Relaxed crystal structures

TiZnSb (P4/nmm), relaxed in PBE:
{"group": "P4/nmm", "origin": 2, "cell": {"a": 3.829, "c": 8.026}, "sites": [["Ti", "2c", 0.25, 0.25, 0.2771], ["Zn", "2a", 0.75, 0.25, 0], ["Sb", "2c", 0.25, 0.25, 0.6449]]}

TiPdSb (P4/nmm), relaxed in PBE:
{"group": "P4/nmm", "origin": 2, "cell": {"a": 4.098, "c": 6.69}, "sites": [["Ti", "2c", 0.25, 0.25, 0.3128], ["Pd", "2a", 0.75, 0.25, 0], ["Sb", "2c", 0.25, 0.25, 0.722]]}

SrTiGe (P4/nmm), relaxed in PBE:
{"group": "P4/nmm", "origin": 2, "cell": {"a": 4.247, "c": 9.281}, "sites": [["Sr", "2c", 0.25, 0.25, 0.3136], ["Ti", "2a", 0.75, 0.25, 0], ["Ge", "2c", 0.25, 0.25, 0.8298]]}

KTiBi (P4/nmm), relaxed in PBE:
{"group": "P4/nmm", "origin": 2, "cell": {"a": 4.551, "c": 9.229}, "sites": [["K", "2c", 0.25, 0.25, 0.3536], ["Ti", "2a", 0.75, 0.25, 0], ["Bi", "2c", 0.25, 0.25, 0.798]]}
